Relaxed structures: Fm-3m Ni(111) on P63/mmc WS2(0001)

7 cells of Ni(111) on 4 of WS2(0001), with [3-1-2] along [11-20]; the film is strained by −2.4% and −2.4% in the plane and +2.6% along its normal. The learned potential PET-MAD placed the film on the substrate, for up to three pairs of terminations. DFT then relaxed up to 6 Å on each side of the interface, with the rest of the substrate held and the rest of the film rigid, and the same atoms of each slab alone.

The interface (Ni42S32W16), relaxed in r2SCAN+rVV10:
90
Lattice="6.3348 0 0 -3.1674 5.4861 0 0 0 48" pbc="T T F"
S 1.585 0.913 6.988
S 4.752 0.913 6.988
S 0.001 3.656 6.988
S 3.169 3.656 6.988
W -0.001 1.827 8.55
W 3.167 1.827 8.55
W -1.584 4.57 8.55
W 1.583 4.57 8.55
S 1.584 0.914 10.112
S 4.751 0.914 10.112
S 0 3.657 10.112
S 3.168 3.657 10.112
S 0 1.829 13.165
S 3.167 1.829 13.165
S -1.584 4.572 13.165
S 1.584 4.572 13.165
W 1.584 0.914 14.726
W 4.751 0.914 14.726
W 0 3.657 14.726
W 3.167 3.657 14.726
S 0 1.829 16.288
S 3.167 1.829 16.288
S -1.584 4.572 16.288
S 1.584 4.572 16.288
S 1.584 0.914 19.374
S 4.751 0.914 19.374
S 0 3.657 19.374
S 3.167 3.657 19.374
W 0 1.829 20.936
W 3.167 1.829 20.936
W -1.584 4.572 20.936
W 1.584 4.572 20.936
S 1.584 0.914 22.498
S 4.751 0.914 22.498
S 0 3.657 22.498
S 3.167 3.657 22.498
S 0.004 1.83 25.544
S 3.161 1.822 25.545
S -1.593 4.58 25.544
S 1.58 4.575 25.546
W 1.579 0.916 27.111
W 4.751 0.93 27.101
W 3.172 3.648 27.099
W -0.019 3.656 27.097
S 1.577 4.572 28.622
S 0.015 1.848 28.727
S 3.168 1.807 28.728
S -1.612 4.579 28.728
Ni 2.923 0.674 30.796
Ni 5.206 1.435 30.804
Ni 1.061 2.21 30.792
Ni 3.348 2.958 30.798
Ni -0.739 3.809 30.796
Ni 1.552 4.563 30.752
Ni -2.504 5.318 30.798
Ni 5.63 0.12 32.799
Ni 1.55 0.907 32.818
Ni 3.826 1.686 32.828
Ni -0.265 2.49 32.827
Ni 1.995 3.253 32.796
Ni -2.081 4.032 32.827
Ni 0.191 4.833 32.797
Ni 4.266 0.383 34.835
Ni 0.192 1.173 34.839
Ni 2.456 1.953 34.839
Ni 4.716 2.738 34.848
Ni 0.647 3.525 34.833
Ni 2.902 4.306 34.835
Ni -1.168 5.088 34.84
Ni 2.905 0.651 36.866
Ni 5.167 1.434 36.866
Ni 1.095 2.218 36.866
Ni 3.357 3.002 36.866
Ni -0.715 3.785 36.866
Ni 1.547 4.569 36.866
Ni -2.525 5.353 36.866
Ni 5.62 0.128 38.922
Ni 1.547 0.912 38.922
Ni 3.81 1.696 38.922
Ni -0.262 2.479 38.922
Ni 2 3.263 38.922
Ni -2.072 4.047 38.922
Ni 0.19 4.83 38.922
Ni 4.263 0.389 40.977
Ni 0.19 1.173 40.977
Ni 2.453 1.957 40.977
Ni 4.715 2.74 40.977
Ni 0.643 3.524 40.977
Ni 2.905 4.308 40.977
Ni -1.167 5.092 40.977

The strained slab of Fm-3m Ni(111) alone (Ni42), relaxed in r2SCAN+rVV10:
42
Lattice="6.3348 0 0 -3.1674 5.4861 0 0 0 24" pbc="T T F"
Ni 2.905 0.648 6.939
Ni 5.168 1.432 6.939
Ni 1.095 2.215 6.939
Ni 3.357 2.999 6.939
Ni -0.715 3.783 6.939
Ni 1.548 4.567 6.939
Ni -2.525 5.35 6.939
Ni 5.623 0.127 8.955
Ni 1.55 0.911 8.955
Ni 3.813 1.695 8.955
Ni -0.259 2.478 8.955
Ni 2.003 3.262 8.955
Ni -2.069 4.046 8.955
Ni 0.193 4.83 8.955
Ni 4.265 0.387 10.988
Ni 0.192 1.17 10.988
Ni 2.455 1.954 10.988
Ni 4.717 2.738 10.988
Ni 0.645 3.521 10.988
Ni 2.907 4.305 10.988
Ni -1.165 5.089 10.988
Ni 2.906 0.645 13.028
Ni 5.168 1.429 13.028
Ni 1.096 2.212 13.028
Ni 3.359 2.996 13.028
Ni -0.714 3.78 13.028
Ni 1.548 4.564 13.028
Ni -2.524 5.348 13.028
Ni 5.621 0.123 15.083
Ni 1.549 0.906 15.083
Ni 3.811 1.69 15.083
Ni -0.261 2.474 15.083
Ni 2.001 3.257 15.083
Ni -2.071 4.041 15.083
Ni 0.191 4.825 15.083
Ni 4.264 0.384 17.139
Ni 0.191 1.168 17.139
Ni 2.454 1.951 17.139
Ni 4.716 2.735 17.139
Ni 0.644 3.519 17.139
Ni 2.906 4.303 17.139
Ni -1.166 5.086 17.139
